Relaxed structures: P63mc GaN(11-20) on Cm InGa3N4(010) [wurtzite (11-20)]

2 cells of GaN(11-20) on 1 of InGa3N4(010), with [1-100] along [001]; the film is strained by +3.2% and +2.7% in the plane and −1.5% along its normal. The learned potential PET-MAD placed the film on the substrate, for up to three pairs of terminations. DFT then relaxed up to 6 Å on each side of the interface, with the rest of the substrate held and the rest of the film rigid, and the same atoms of each slab alone.

The strained slab of P63mc GaN(11-20) alone (48 Ga and 48 N atoms), relaxed in r2SCAN+rVV10:
96
Lattice="5.6767 0 0 0.0513 10.6655 0 0 0 30.24" pbc="T T F"
N 1.003 0.777 6.554
N 2.826 3.439 6.554
N 1.029 6.109 6.554
N 2.852 8.772 6.554
Ga 1.184 2.596 6.756
Ga 2.667 5.261 6.756
Ga 1.21 7.929 6.756
Ga 2.692 10.593 6.756
Ga 5.665 0.061 8.021
Ga 3.838 2.726 8.021
Ga 5.691 5.394 8.021
Ga 3.864 8.058 8.021
N 3.827 0.737 8.056
N 5.678 3.405 8.056
N 3.853 6.069 8.056
N 5.704 8.738 8.056
N 0.974 0.724 9.642
N 2.855 3.391 9.641
N 1 6.057 9.642
N 2.881 8.724 9.641
Ga 2.841 0.054 9.66
Ga 0.985 2.72 9.659
Ga 2.866 5.387 9.66
Ga 1.011 8.053 9.659
Ga 0.009 0.057 11.2
N 3.824 0.73 11.205
Ga 3.817 2.724 11.199
N 5.681 3.396 11.204
Ga 0.034 5.39 11.2
N 3.85 6.062 11.205
Ga 3.842 8.056 11.199
N 5.706 8.729 11.204
Ga 2.845 0.056 12.767
N 0.984 0.728 12.767
Ga 0.979 2.722 12.766
N 2.845 3.394 12.765
Ga 2.871 5.389 12.767
N 1.009 6.06 12.767
Ga 1.004 8.055 12.766
N 2.871 8.727 12.765
Ga 0.007 0.056 14.335
N 3.822 0.728 14.335
Ga 3.817 2.722 14.333
N 5.684 3.394 14.333
Ga 0.033 5.389 14.335
N 3.848 6.06 14.335
Ga 3.843 8.055 14.333
N 5.709 8.727 14.333
Ga 2.845 0.056 15.902
N 0.984 0.728 15.902
Ga 0.979 2.722 15.901
N 2.845 3.394 15.901
Ga 2.871 5.389 15.902
N 1.009 6.06 15.902
Ga 1.004 8.055 15.901
N 2.871 8.727 15.901
Ga 0.007 0.056 17.47
N 3.822 0.728 17.47
Ga 3.817 2.722 17.469
N 5.684 3.394 17.469
Ga 0.033 5.389 17.47
N 3.848 6.06 17.47
Ga 3.843 8.055 17.469
N 5.709 8.727 17.469
Ga 2.845 0.056 19.038
N 0.984 0.728 19.038
Ga 0.979 2.722 19.037
N 2.845 3.394 19.036
Ga 2.871 5.389 19.038
N 1.009 6.06 19.038
Ga 1.004 8.055 19.037
N 2.871 8.727 19.036
Ga 0.002 0.05 20.576
N 3.812 0.72 20.603
Ga 3.824 2.716 20.574
N 0.018 3.387 20.604
Ga 0.028 5.383 20.576
N 3.837 6.052 20.603
Ga 3.85 8.049 20.574
N 0.044 8.719 20.604
Ga 2.826 0.056 22.221
N 0.987 0.729 22.187
Ga 1.004 2.72 22.219
N 2.843 3.398 22.185
Ga 2.852 5.389 22.221
N 1.012 6.062 22.187
Ga 1.03 8.053 22.219
N 2.869 8.73 22.185
Ga 4.028 2.594 23.479
Ga 5.502 5.258 23.479
Ga 4.054 7.927 23.479
Ga 5.528 10.591 23.479
N 3.839 0.774 23.691
N 5.669 3.437 23.689
N 3.865 6.107 23.691
N 5.694 8.77 23.689
